Relaxed structures from a DFT study of interstitial H in amorphous In-Ga-Zn oxide (In:Ga:Zn = 2:1:1)

They can include metastable forms and reference structures, such as a clean host or a free molecule. Learned potentials proposed many of the starting structures, and made any amorphous part.

A periodic cell (Ga18HIn36O99Zn18, charge +1), relaxed in HSE06:
172
Lattice="13.0742 0 0 0 13.0742 0 0 0 13.0742" pbc="T T T"
Zn 1.5 5.015 0.031
O 0.93 3.085 0.12
O 8.447 6.044 0.165
In 3.396 9.378 0.189
O 9.37 9.819 0.443
Zn 7.628 4.365 0.549
O 3.009 0.439 0.579
In 6.111 1.85 0.612
O 11.048 1.753 0.639
O 8.122 2.418 0.699
O 0.146 6.403 0.664
Zn 2.719 2.461 0.787
O 5.83 7.41 0.772
Ga 10.689 8.626 0.768
O 2.951 7.485 0.9
Zn 1.678 12.175 1.019
O 12.819 12.355 0.954
O 2.864 4.513 1.335
In 4.39 5.956 1.27
O 12.258 9.316 1.482
O 6.918 11.153 1.598
In 12.571 2.874 1.654
O 6.062 4.489 1.717
O 10.139 12.459 1.706
O 11.242 4.469 1.891
Ga 11.817 6.182 1.881
Zn 8.507 6.879 1.946
Zn 1.363 7.405 1.938
O 4.098 10.253 1.94
Zn 8.868 10.937 1.931
In 9.388 1.29 1.965
In 5.879 9.154 2.004
O 10.414 7.353 2.078
O 5.403 1.319 2.412
O 2.394 1.984 2.746
H 7.351 12.615 2.682
In 3.63 0.295 2.827
O 7.612 8.41 2.779
In 11.891 12.469 2.828
O 2.182 11.928 2.888
O 7.867 0.181 3.224
O 1.584 8.869 3.15
O 12.563 1.37 3.256
O 0.65 3.853 3.315
In 2.8 4.005 3.349
Zn 9.953 4.276 3.346
O 8.374 5.401 3.318
O 12.885 6.702 3.358
Ga 6.193 4.816 3.519
O 4.267 5.473 3.513
Ga 3.215 9.646 3.479
O 9.713 2.383 3.643
In 12.636 9.002 3.61
O 4.685 8.527 3.789
O 9.225 10.589 3.789
O 12.855 11.14 4.019
In 6.407 1.371 4.267
Ga 1.112 1.971 4.331
Ga 8.11 9.246 4.304
Ga 12.959 5.115 4.453
O 4.703 0.176 4.715
O 6.403 3.368 4.676
Ga 1.522 11.755 4.703
O 11.205 4.709 4.848
O 6.388 6.142 4.84
In 11.135 1.78 5.026
Ga 8.2 6.224 4.985
O 3.08 10.684 5.031
O 10.756 12.786 4.976
O 1.827 0.446 5.149
O 2.733 2.928 5.156
In 4.473 6.98 5.157
In 8.752 12.055 5.18
O 8.833 7.896 5.295
O 7.02 10.316 5.446
O 11.714 9.104 5.459
Zn 5.612 11.815 5.606
O 12.948 2.504 5.687
O 1.177 5.346 5.707
O 7.184 0.176 5.915
O 2.699 7.928 5.933
Zn 3.523 1.22 5.984
In 11.746 11.159 6.045
Zn 2.786 4.367 6.429
O 8.416 5.064 6.384
O 0.675 11.337 6.423
O 4.427 5.361 6.629
In 6.285 4.072 6.684
In 10.389 4.489 6.729
Zn 1.329 6.975 6.685
O 9.665 10.749 6.686
O 10.133 2.347 6.774
In 10.167 8.572 6.805
In 3.412 9.633 6.814
O 5 2.306 7.079
O 5.098 8.171 7.117
O 5.109 11.068 7.314
O 10.476 6.532 7.43
In 6.643 9.513 7.388
Zn 6.54 1.053 7.612
In 0.232 2.86 7.679
O 3.207 0.308 7.888
O 8.323 8.286 8.047
In 1.355 12.362 8.035
O 7.625 2.698 8.07
O 2.168 3.589 8.139
O 11.824 4.23 8.172
Zn 8.47 6.234 8.219
Ga 9.28 1.838 8.321
O 0.52 6.644 8.326
O 0.23 0.991 8.371
O 6.638 5.37 8.354
In 4.958 6.515 8.432
O 11.509 8.74 8.495
O 2.786 10.621 8.484
Zn 9.476 11.582 8.468
O 11.372 11.89 8.535
Ga 11.825 6.918 8.63
O 8.516 0.16 8.721
Ga 4.278 12.024 8.761
In 3.764 2.22 8.865
O 5.602 0.288 9.2
O 3.171 6.24 9.334
In 1.416 5.155 9.476
O 6.638 9.856 9.467
O 10.562 2.14 9.678
O 9.037 5.061 9.701
In 11.922 0.38 9.757
In 7.265 3.872 9.844
Ga 8.249 8.987 9.814
O 0.576 11.587 9.805
O 5.069 3.507 9.882
In 11.964 10.235 9.867
Ga 11.439 4.025 10.022
O 9.573 10.259 9.988
O 0.208 3.608 10.179
O 11.689 6.081 10.28
In 7.228 0.201 10.495
O 5.35 7.33 10.475
O 2.736 1.725 10.634
In 2.041 10.377 10.592
O 3.791 11.74 10.577
Zn 5.248 9.341 10.718
O 7.811 2.116 10.967
O 8.28 7.631 10.997
Ga 3.414 6.882 11.055
O 0.27 9.086 11.055
O 3.275 8.752 11.191
Zn 0.976 2.255 11.352
O 1.575 6.08 11.419
O 12.736 0.879 11.53
In 9.746 6.087 11.481
Ga 4.87 4.024 11.612
O 7.626 11.6 11.627
O 10.586 4.074 11.691
In 12.896 7.204 11.727
O 10.049 0.156 11.81
In 3.806 0.388 11.756
O 6.658 4.636 11.808
O 11.65 11.155 11.839
In 9.7 2.226 11.879
In 9.59 11.134 11.932
In 6.678 6.798 12.05
O 4.108 5.573 12.19
O 10.967 7.6 12.354
O 5.804 0.136 12.47
O 5.35 9.981 12.56
O 4.478 2.621 12.723
Ga 11.68 0.091 12.807
O 1.838 10.685 12.792
Zn 12.971 10.351 13.026
Ga 6.352 11.454 12.953

A periodic cell (Ga18HIn36O99Zn18, charge -1), relaxed in r2SCAN:
172
Lattice="13.0742 0 0 0 13.0742 0 0 0 13.0742" pbc="T T T"
Zn 1.454 5.079 0.109
In 3.434 9.466 0.093
O 0.926 3.113 0.168
O 8.452 6.079 0.204
In 6.211 1.848 0.507
O 9.625 10.024 0.499
O 2.963 0.481 0.593
Ga 10.86 8.713 0.648
Zn 7.637 4.429 0.688
O 0.094 6.423 0.666
O 5.666 7.504 0.727
O 11.047 1.857 0.781
Zn 2.735 2.531 0.849
O 8.183 2.502 0.807
O 2.784 7.629 0.8
O 12.633 9.186 0.866
O 12.779 12.266 0.896
Zn 1.642 12.183 0.996
O 2.811 4.557 1.404
In 4.236 6.108 1.362
Zn 1.046 8.033 1.532
O 6.95 11.007 1.487
O 6.007 4.6 1.721
In 12.581 2.912 1.762
O 10.252 12.513 1.799
O 11.259 4.547 1.913
Zn 8.656 6.938 1.949
O 4.063 10.293 1.924
Ga 11.853 6.25 1.977
O 10.524 7.516 1.991
In 5.898 9.177 2.009
Zn 8.84 11.115 1.972
In 9.372 1.296 2.147
O 5.455 1.329 2.315
In 3.672 0.317 2.736
O 7.63 8.356 2.738
O 2.385 2.003 2.814
O 2.109 12.043 2.879
In 11.993 12.331 2.884
O 1.53 8.861 3.214
O 8.556 5.484 3.303
O 8.061 0.236 3.402
O 12.646 1.256 3.357
O 0.563 3.852 3.359
Zn 10.057 4.33 3.419
Ga 3.226 9.534 3.427
In 2.663 4.07 3.464
Ga 6.011 4.743 3.528
O 4.189 5.459 3.569
O 12.709 6.716 3.571
O 4.618 8.327 3.59
O 9.891 2.464 3.731
O 9.194 10.601 3.797
O 12.924 11.011 4.108
In 6.482 1.3 4.179
Ga 8.069 9.255 4.253
Ga 1.165 1.851 4.439
In 12.905 8.729 4.412
O 4.67 0.21 4.645
Ga 12.959 5.106 4.555
O 6.33 3.311 4.652
Ga 1.597 11.673 4.687
O 6.377 6.076 4.78
O 3.208 10.641 4.948
O 11.247 4.65 4.99
Ga 8.181 6.205 4.952
In 11.218 1.728 5.112
O 6.696 10.205 5.128
In 8.685 12.109 5.132
O 10.762 12.737 5.15
O 2.74 2.858 5.229
In 4.519 6.967 5.186
O 1.794 0.328 5.356
O 8.667 7.909 5.359
Zn 5.528 11.761 5.433
O 1.435 5.356 5.495
O 11.241 9.425 5.524
O 13.022 2.495 5.783
O 7.082 0.144 5.973
Zn 3.618 1.232 5.993
O 2.838 7.898 6.011
H 0.127 8.053 6.087
In 11.847 11.273 6.195
O 8.329 4.987 6.342
O 0.829 11.089 6.435
Zn 2.825 4.329 6.497
Zn 1.277 6.997 6.546
In 6.294 4.065 6.676
O 4.463 5.34 6.665
In 10.273 4.376 6.779
In 3.568 9.629 6.798
O 10.138 2.24 6.855
In 9.992 8.549 6.906
O 8.817 10.605 6.859
O 5.026 2.345 7.127
O 5.274 8.2 7.09
In 6.834 9.654 7.252
O 5.176 11.13 7.259
O 10.385 6.434 7.405
Zn 6.555 1.064 7.595
In 0.189 2.809 7.829
O 3.274 0.344 7.874
In 1.448 12.407 7.86
O 8.271 8.141 8.149
O 7.678 2.648 8.181
O 2.172 3.538 8.175
O 11.732 4.185 8.231
O 0.52 6.407 8.201
O 0.099 0.861 8.316
Zn 8.443 6.17 8.274
O 11.302 11.709 8.288
Ga 9.339 1.787 8.447
O 6.634 5.319 8.406
In 5.002 6.568 8.428
O 11.522 8.541 8.415
O 2.882 10.648 8.437
Ga 11.826 6.696 8.54
Zn 9.35 11.511 8.472
Ga 4.358 12.039 8.726
O 8.59 0.133 8.889
In 3.792 2.215 8.915
O 5.609 0.353 9.201
O 3.199 6.222 9.342
O 6.627 9.896 9.402
In 1.451 5.115 9.515
O 0.573 11.566 9.606
In 11.953 10.075 9.666
O 10.571 2.082 9.834
O 9.022 5.014 9.764
Ga 8.175 8.962 9.841
In 12.064 0.063 9.872
In 7.224 3.844 9.916
O 5.038 3.519 9.973
O 9.585 10.164 9.954
Ga 11.412 3.961 10.096
O 0.204 3.525 10.158
O 11.713 6.015 10.275
In 7.203 0.201 10.528
O 5.354 7.321 10.478
In 2.088 10.406 10.451
O 3.82 11.78 10.53
O 2.67 1.696 10.644
Zn 5.242 9.338 10.607
O 0.324 9.1 10.903
Ga 3.408 6.895 11.058
O 8.223 7.652 11.076
O 3.281 8.771 11.095
O 7.689 2.114 11.166
Zn 0.949 2.253 11.441
O 1.555 6.089 11.434
O 11.671 11.324 11.395
In 9.73 6.102 11.495
O 12.692 0.889 11.631
O 7.648 11.537 11.554
Ga 4.844 4.063 11.704
In 12.874 7.247 11.707
In 3.78 0.382 11.776
O 10.588 4.089 11.779
O 6.643 4.641 11.89
In 9.639 11.154 11.862
In 9.643 2.265 11.997
O 9.942 0.181 12.11
In 6.632 6.797 12.113
O 10.908 7.723 12.166
O 4.074 5.619 12.255
O 5.81 0.099 12.435
O 5.334 10.008 12.431
Zn 13.009 10.521 12.62
O 1.913 10.842 12.629
O 4.463 2.611 12.759
Ga 6.388 11.411 12.889
Ga 11.605 0.252 13.001

A periodic cell (Ga18HIn36O99Zn18, charge -1), relaxed in HSE06:
172
Lattice="13.0742 0 0 0 13.0742 0 0 0 13.0742" pbc="T T T"
Zn 1.452 5.086 0.104
In 3.451 9.45 0.073
O 0.927 3.114 0.181
O 8.441 6.064 0.206
In 6.197 1.798 0.528
O 9.661 10.045 0.478
O 2.975 0.472 0.584
Ga 10.863 8.707 0.624
Zn 7.609 4.411 0.678
O 0.096 6.435 0.665
O 5.657 7.507 0.705
O 11.065 1.861 0.789
Zn 2.741 2.527 0.84
O 8.157 2.471 0.802
O 2.796 7.632 0.795
O 12.632 9.183 0.829
O 12.794 12.281 0.87
Zn 1.669 12.16 0.98
In 4.237 6.105 1.345
O 2.809 4.574 1.405
Zn 1.053 8.048 1.512
O 6.958 10.973 1.461
O 6.004 4.634 1.741
In 12.588 2.918 1.775
O 11.298 4.558 1.936
O 4.067 10.252 1.91
O 10.259 12.513 1.853
Ga 11.864 6.267 1.979
Zn 8.66 6.929 1.96
O 10.528 7.519 1.971
In 5.894 9.157 2.01
Zn 8.856 11.089 1.972
In 9.381 1.293 2.14
O 5.443 1.308 2.329
O 7.62 8.356 2.748
In 3.654 0.328 2.759
O 2.396 2.013 2.8
In 12.037 12.35 2.846
O 2.128 12.028 2.865
O 1.515 8.866 3.204
O 12.658 1.26 3.35
O 8.586 5.493 3.325
O 8.066 0.28 3.42
O 0.577 3.844 3.387
In 2.671 4.059 3.441
Zn 10.079 4.331 3.43
Ga 3.218 9.525 3.419
Ga 5.985 4.743 3.543
O 4.174 5.454 3.577
O 12.693 6.728 3.59
O 4.609 8.321 3.598
O 9.936 2.458 3.704
O 9.139 10.607 3.816
O 12.917 11.034 4.096
In 6.473 1.303 4.183
Ga 8.036 9.251 4.274
Ga 1.156 1.869 4.436
In 12.911 8.739 4.415
O 4.679 0.207 4.649
Ga 12.957 5.116 4.559
O 6.322 3.309 4.66
Ga 1.594 11.684 4.679
O 6.374 6.075 4.778
O 3.168 10.614 4.949
O 11.26 4.639 5.007
Ga 8.177 6.201 4.962
In 11.203 1.724 5.121
In 8.69 12.13 5.129
O 2.729 2.878 5.213
In 4.521 6.965 5.186
O 6.661 10.168 5.159
O 10.736 12.753 5.215
O 1.833 0.346 5.298
O 8.664 7.905 5.361
O 11.252 9.428 5.531
Zn 5.556 11.773 5.462
O 1.383 5.37 5.554
O 13.009 2.442 5.8
O 7.081 0.139 5.97
Zn 3.61 1.241 5.984
O 2.868 7.883 6.049
H 0.194 8.172 6.103
In 11.835 11.28 6.19
O 8.329 4.994 6.358
O 0.802 11.164 6.425
Zn 2.809 4.34 6.489
Zn 1.274 7.023 6.569
In 6.281 4.063 6.679
O 4.462 5.338 6.655
In 10.282 4.388 6.784
In 3.585 9.627 6.793
O 10.128 2.266 6.854
In 9.987 8.547 6.895
O 8.804 10.603 6.862
O 5.011 2.35 7.137
O 5.278 8.197 7.12
In 6.834 9.646 7.27
O 5.167 11.12 7.272
O 10.394 6.434 7.402
Zn 6.547 1.072 7.596
In 0.183 2.798 7.827
O 3.264 0.35 7.883
In 1.455 12.397 7.886
O 7.673 2.645 8.183
O 2.153 3.541 8.172
O 11.741 4.171 8.231
O 0.509 6.452 8.231
O 8.283 8.138 8.151
Zn 8.422 6.165 8.267
O 11.314 11.709 8.293
O 0.137 0.867 8.356
Ga 9.338 1.794 8.446
O 6.607 5.303 8.4
In 4.988 6.557 8.421
O 11.491 8.551 8.419
O 2.873 10.636 8.422
Zn 9.357 11.51 8.467
Ga 11.811 6.714 8.552
Ga 4.347 12.044 8.722
O 8.607 0.137 8.892
In 3.774 2.229 8.915
O 5.621 0.326 9.193
O 3.203 6.188 9.345
O 6.644 9.878 9.407
In 1.432 5.13 9.501
O 0.581 11.542 9.606
In 11.951 10.073 9.656
O 10.569 2.091 9.827
O 8.983 5.032 9.776
Ga 8.194 8.953 9.841
In 12.09 0.038 9.868
In 7.215 3.84 9.91
O 5.045 3.485 9.987
O 9.583 10.171 9.966
Ga 11.423 3.957 10.098
O 0.211 3.548 10.168
O 11.697 6.01 10.273
In 2.093 10.382 10.44
In 7.207 0.209 10.51
O 5.35 7.293 10.48
O 3.78 11.795 10.511
Zn 5.255 9.3 10.597
O 2.698 1.715 10.663
O 0.309 9.089 10.888
O 7.711 2.11 11.136
Ga 3.405 6.876 11.052
O 8.218 7.656 11.088
O 3.278 8.752 11.079
Zn 0.956 2.267 11.436
O 1.54 6.095 11.421
O 11.672 11.333 11.365
In 9.714 6.089 11.499
O 12.705 0.894 11.605
O 7.668 11.58 11.563
Ga 4.848 4.05 11.709
In 12.865 7.243 11.699
In 3.775 0.368 11.772
O 10.566 4.079 11.763
O 6.635 4.643 11.884
In 9.65 11.177 11.853
In 9.642 2.254 11.969
O 9.967 0.189 12.134
In 6.638 6.788 12.109
O 4.053 5.596 12.248
O 10.906 7.69 12.165
O 5.798 0.089 12.429
O 5.321 10.025 12.396
Zn 13.013 10.522 12.591
O 1.923 10.813 12.616
O 4.487 2.618 12.788
Ga 6.393 11.402 12.874
Ga 11.638 0.286 12.985

A periodic cell (Ga18HIn36O99Zn18, charge -1), relaxed in r2SCAN:
172
Lattice="13.0742 0 0 0 13.0742 0 0 0 13.0742" pbc="T T T"
Zn 12.958 10.367 0.045
O 0.888 3.093 0.148
Zn 1.488 5.016 0.096
O 8.475 6.041 0.138
In 3.327 9.309 0.234
Zn 7.763 4.321 0.462
O 9.251 9.821 0.502
O 3.009 0.461 0.576
O 11.014 1.73 0.645
O 8.199 2.37 0.639
In 6.118 1.968 0.657
Zn 2.692 2.447 0.791
O 0.201 6.422 0.762
O 5.947 7.331 0.795
Ga 10.613 8.682 0.83
O 2.994 7.393 0.941
Zn 1.705 12.188 1.027
O 12.851 12.35 0.97
O 2.954 4.422 1.237
In 4.478 5.885 1.244
O 6.189 4.225 1.615
O 12.147 9.421 1.556
O 6.848 11.013 1.566
O 10.187 12.41 1.584
In 12.5 2.88 1.671
O 11.195 4.528 1.842
Ga 11.807 6.237 1.897
Zn 8.443 6.893 1.898
O 4.07 10.231 1.948
In 9.35 1.219 2.025
In 5.868 9.12 1.989
Zn 8.738 11.092 1.976
O 10.351 7.361 2.102
Zn 1.625 7.095 2.312
O 5.444 1.266 2.406
O 2.414 2.044 2.753
In 11.887 12.414 2.84
In 3.645 0.332 2.855
O 7.53 8.293 2.876
O 2.194 11.951 2.896
O 1.577 8.875 3.084
O 12.583 1.333 3.242
O 0.563 3.84 3.329
In 2.751 4.165 3.32
Zn 9.935 4.33 3.311
O 8.287 5.391 3.301
O 8.1 0.149 3.367
O 4.548 5.383 3.388
Ga 6.341 4.68 3.457
H 2.173 6.018 3.485
O 12.751 6.733 3.462
Ga 3.196 9.634 3.486
O 9.802 2.452 3.59
In 12.642 8.992 3.621
O 9.297 10.529 3.749
O 4.653 8.479 3.781
O 12.902 11.127 4.052
In 6.547 1.24 4.206
Ga 1.135 2.006 4.295
Ga 8.141 9.236 4.29
Ga 12.913 5.122 4.485
O 6.506 3.256 4.643
O 4.732 0.179 4.727
Ga 1.547 11.79 4.719
O 11.154 4.685 4.843
In 11.153 1.787 4.996
O 6.4 5.952 5.032
Ga 8.201 6.218 5.006
O 3.08 10.674 5.037
O 10.818 12.772 4.954
O 1.895 0.491 5.132
O 2.726 3.018 5.124
In 4.485 6.908 5.105
In 8.772 12.078 5.094
O 8.857 7.88 5.3
O 7.018 10.294 5.41
O 11.766 9.109 5.517
Zn 5.63 11.816 5.618
O 12.971 2.467 5.684
Zn 3.576 1.3 5.941
O 0.925 5.261 5.943
O 2.663 7.886 5.915
O 7.174 0.11 6
In 11.771 11.175 6.094
Zn 2.68 4.4 6.443
O 8.479 5.052 6.395
O 0.716 11.378 6.447
In 6.275 4.114 6.585
O 4.33 5.362 6.619
Zn 1.305 6.965 6.725
O 9.654 10.751 6.67
O 10.204 2.318 6.806
In 10.429 4.482 6.761
In 10.185 8.58 6.814
In 3.393 9.602 6.817
O 4.986 2.333 7.059
O 5.091 8.159 7.079
O 5.094 11.05 7.313
In 6.647 9.51 7.361
O 10.515 6.545 7.454
Zn 6.517 1.07 7.595
In 0.22 2.866 7.666
O 3.221 0.304 7.887
O 7.643 2.686 8.022
O 8.327 8.286 8.047
In 1.36 12.39 8.086
O 2.152 3.587 8.168
O 11.859 4.268 8.222
Zn 8.489 6.243 8.194
Ga 9.286 1.819 8.322
O 6.646 5.378 8.302
O 0.213 1.011 8.425
In 4.941 6.505 8.407
O 0.556 6.727 8.423
Zn 9.473 11.574 8.445
O 11.496 8.757 8.533
O 2.778 10.603 8.509
O 11.383 11.878 8.512
Ga 11.842 6.94 8.681
O 8.546 0.147 8.759
Ga 4.288 12.019 8.764
In 3.747 2.221 8.851
O 5.6 0.304 9.202
O 3.174 6.194 9.354
In 1.384 5.147 9.518
O 6.624 9.87 9.454
O 10.559 2.164 9.694
O 9.076 5.073 9.668
In 11.881 0.373 9.799
O 5.075 3.527 9.825
In 7.292 3.868 9.78
Ga 8.239 9.009 9.811
In 11.951 10.238 9.916
O 0.561 11.614 9.857
O 9.57 10.277 9.998
Ga 11.422 4.011 10.056
O 0.19 3.606 10.254
O 11.714 6.103 10.34
O 5.36 7.362 10.42
In 7.231 0.188 10.519
O 2.696 1.711 10.616
In 2.04 10.381 10.62
O 3.808 11.745 10.59
Zn 5.228 9.362 10.713
O 7.816 2.122 10.925
O 8.295 7.643 10.987
Ga 3.414 6.87 11.059
O 0.288 9.077 11.055
O 3.255 8.727 11.209
Zn 0.962 2.234 11.394
O 1.608 6.067 11.476
In 9.783 6.122 11.479
O 12.723 0.86 11.579
Ga 4.909 4.009 11.565
O 7.581 11.542 11.62
O 10.059 0.129 11.729
O 10.563 4.082 11.722
In 3.856 0.44 11.755
O 6.715 4.61 11.752
In 12.933 7.226 11.832
In 9.681 2.211 11.919
O 11.628 11.114 11.902
In 6.671 6.77 11.995
In 9.553 11.114 11.984
O 4.243 5.604 12.157
O 10.98 7.65 12.416
O 5.842 0.157 12.497
O 4.483 2.585 12.632
O 5.283 9.957 12.553
O 1.815 10.674 12.82
Ga 11.643 0.059 12.854
Ga 6.296 11.437 12.957

A periodic cell (Ga18HIn36O99Zn18, charge -1), relaxed in HSE06:
172
Lattice="13.0742 0 0 0 13.0742 0 0 0 13.0742" pbc="T T T"
Zn 12.962 10.367 0.019
Zn 1.494 5.021 0.092
O 8.462 6.028 0.141
O 0.889 3.098 0.162
In 3.346 9.295 0.216
Zn 7.716 4.313 0.466
O 9.296 9.848 0.478
O 2.996 0.468 0.569
In 6.118 1.885 0.647
O 11.016 1.742 0.651
O 8.171 2.353 0.651
O 0.201 6.427 0.749
Zn 2.701 2.457 0.798
O 5.925 7.347 0.776
Ga 10.625 8.677 0.804
O 3.009 7.393 0.934
Zn 1.72 12.169 1.023
O 12.855 12.346 0.96
In 4.484 5.881 1.247
O 2.953 4.438 1.251
O 12.166 9.394 1.532
O 6.859 10.982 1.532
O 6.176 4.287 1.647
O 10.191 12.434 1.624
In 12.502 2.889 1.676
O 11.215 4.535 1.854
Ga 11.813 6.246 1.884
Zn 8.458 6.878 1.914
O 4.08 10.182 1.939
In 9.354 1.233 2.032
In 5.875 9.106 2.002
Zn 8.753 11.079 1.96
O 10.356 7.365 2.077
Zn 1.631 7.103 2.289
O 5.433 1.263 2.411
O 2.425 2.065 2.753
In 11.907 12.447 2.826
In 3.627 0.357 2.888
O 7.534 8.296 2.884
O 2.229 11.938 2.888
O 1.584 8.863 3.103
O 12.599 1.344 3.235
O 0.561 3.835 3.343
In 2.744 4.18 3.321
Zn 9.957 4.339 3.329
O 8.304 5.395 3.329
O 8.095 0.197 3.377
O 4.528 5.401 3.409
Ga 6.327 4.699 3.479
H 2.145 6.011 3.494
O 12.739 6.74 3.453
Ga 3.202 9.628 3.487
O 9.848 2.456 3.579
In 12.652 8.993 3.593
O 4.662 8.489 3.812
O 9.252 10.547 3.757
O 12.904 11.136 4.018
In 6.535 1.254 4.207
Ga 1.14 2.022 4.292
Ga 8.129 9.237 4.309
Ga 12.921 5.14 4.475
O 4.747 0.184 4.736
O 6.491 3.264 4.657
Ga 1.55 11.793 4.705
O 11.174 4.688 4.862
O 10.819 12.787 4.937
In 11.161 1.792 5.003
O 6.4 5.958 5.037
Ga 8.201 6.223 5.021
O 3.05 10.656 5.041
O 1.928 0.495 5.074
O 2.725 3.028 5.116
In 4.48 6.908 5.111
In 8.781 12.105 5.077
O 8.861 7.885 5.307
O 7.019 10.275 5.446
O 11.761 9.112 5.477
Zn 5.658 11.824 5.639
O 12.98 2.427 5.701
Zn 3.576 1.304 5.944
O 0.932 5.279 5.928
O 2.682 7.883 5.948
O 7.186 0.114 5.992
In 11.768 11.167 6.019
Zn 2.67 4.396 6.444
O 8.49 5.069 6.413
O 0.676 11.452 6.425
In 6.247 4.116 6.588
O 4.325 5.365 6.616
Zn 1.296 6.972 6.723
O 9.699 10.769 6.654
O 10.198 2.332 6.797
In 10.437 4.495 6.763
In 10.2 8.583 6.807
In 3.407 9.603 6.814
O 4.973 2.341 7.077
O 5.09 8.153 7.111
O 5.088 11.044 7.316
In 6.637 9.494 7.375
O 10.533 6.553 7.452
Zn 6.518 1.08 7.593
In 0.211 2.847 7.673
O 3.197 0.313 7.898
O 7.646 2.684 8.035
O 8.335 8.285 8.042
In 1.343 12.381 8.096
O 2.132 3.581 8.167
O 11.852 4.241 8.223
Zn 8.474 6.237 8.191
Ga 9.29 1.823 8.316
O 6.619 5.357 8.295
In 4.929 6.493 8.408
O 0.549 6.72 8.425
Zn 9.494 11.575 8.442
O 0.222 1.011 8.458
O 11.505 8.768 8.526
O 2.772 10.599 8.488
O 11.384 11.896 8.586
Ga 11.841 6.953 8.689
O 8.558 0.15 8.754
Ga 4.269 12.024 8.754
In 3.731 2.228 8.86
O 5.609 0.278 9.182
O 3.178 6.161 9.36
In 1.376 5.149 9.512
O 6.628 9.843 9.452
O 10.556 2.162 9.691
O 9.034 5.089 9.684
In 11.872 0.395 9.816
O 5.08 3.493 9.846
In 7.281 3.861 9.783
Ga 8.246 8.993 9.807
In 11.965 10.244 9.912
O 0.586 11.579 9.851
O 9.56 10.267 9.993
Ga 11.429 4.009 10.061
O 0.191 3.623 10.265
O 11.698 6.099 10.334
O 5.357 7.326 10.43
In 7.228 0.191 10.49
O 2.717 1.738 10.639
In 2.048 10.363 10.616
O 3.77 11.767 10.57
Zn 5.231 9.319 10.699
O 7.814 2.111 10.93
O 8.287 7.643 10.999
Ga 3.411 6.846 11.061
O 0.279 9.067 11.062
O 3.251 8.707 11.194
Zn 0.962 2.245 11.401
O 1.593 6.067 11.463
In 9.765 6.111 11.482
O 12.733 0.859 11.579
Ga 4.91 3.994 11.579
O 7.6 11.582 11.617
O 10.538 4.072 11.704
O 6.704 4.613 11.749
O 10.073 0.142 11.759
In 3.83 0.424 11.76
In 12.925 7.217 11.821
In 9.669 2.207 11.92
O 11.629 11.115 11.881
In 6.676 6.763 12.002
In 9.565 11.127 11.954
O 4.218 5.577 12.163
O 10.977 7.617 12.411
O 5.812 0.129 12.486
O 5.268 9.968 12.514
O 4.509 2.582 12.664
O 1.831 10.652 12.816
Ga 11.655 0.082 12.86
Ga 6.302 11.417 12.932
